Relaxed surfaces of Ni6InSi (P4/mmm)

Miller indices refer to the conventional cell with roughly a = 3.6 Å, c = 7.1 Å. A slab's termination, or an adsorbate's site, needn't be the most stable one. Unless it was free, the lattice is the bulk crystal's, which may come from another functional.

A (001) slab with InNi beyond the crystal's formula (In3Ni13Si2), relaxed in r2SCAN:
18
Lattice="3.603 0 0 0 3.603 0 0 0 28.538" pbc="T T F"
In 1.801 1.801 6.993
Ni 0 0 7.454
Ni 1.801 0 9.121
Ni 0 1.801 9.121
Ni 0 0 10.712
Si 1.801 1.801 10.733
Ni 1.801 0 12.324
Ni 0 1.801 12.324
Ni 0 0 14.269
In 1.801 1.801 14.269
Ni 1.801 0 16.214
Ni 0 1.801 16.214
Ni 0 0 17.826
Si 1.801 1.801 17.805
Ni 1.801 0 19.417
Ni 0 1.801 19.417
Ni 0 0 21.085
In 1.801 1.801 21.545

A (001) slab with In2 beyond the crystal's formula (In6Ni24Si4), relaxed in r2SCAN:
34
Lattice="5.0954 0 0 0 5.0954 0 0 0 28.538" pbc="T T F"
In 2.548 0 7.095
In 0 2.548 7.095
Ni 0 0 7.463
Ni 1.292 1.292 9.123
Ni 3.803 1.292 9.123
Ni 1.292 3.803 9.123
Ni 3.803 3.803 9.123
Ni 0 0 10.692
Si 2.548 0 10.736
Si 0 2.548 10.736
Ni 2.548 2.548 10.723
Ni 1.269 1.269 12.322
Ni 3.827 1.269 12.322
Ni 1.269 3.827 12.322
Ni 3.827 3.827 12.322
Ni 0 0 14.286
In 2.548 0 14.269
In 0 2.548 14.269
Ni 2.548 2.548 14.252
Ni 1.279 1.279 16.216
Ni 3.817 1.279 16.216
Ni 1.279 3.817 16.216
Ni 3.817 3.817 16.216
Ni 0 0 17.816
Si 2.548 0 17.803
Si 0 2.548 17.803
Ni 2.548 2.548 17.846
Ni 1.256 1.256 19.415
Ni 3.84 1.256 19.415
Ni 1.256 3.84 19.415
Ni 3.84 3.84 19.415
Ni 2.548 2.548 21.074
In 2.548 0 21.443
In 0 2.548 21.443

A (001) slab with In3Ni7 beyond the crystal's formula (In4Ni13Si, net moment 2.3 μB), relaxed in r2SCAN:
18
Lattice="3.603 0 0 0 3.603 0 0 0 28.538" pbc="T T F"
In 1.801 1.801 6.755
Ni 0 0 7.183
Ni 1.801 0 8.817
Ni 0 1.801 8.817
Ni 0 0 10.724
In 1.801 1.801 10.711
Ni 1.801 0 12.658
Ni 0 1.801 12.658
Ni 0 0 14.269
Si 1.801 1.801 14.269
Ni 1.801 0 15.88
Ni 0 1.801 15.88
Ni 0 0 17.814
In 1.801 1.801 17.827
Ni 1.801 0 19.721
Ni 0 1.801 19.721
Ni 0 0 21.355
In 1.801 1.801 21.783
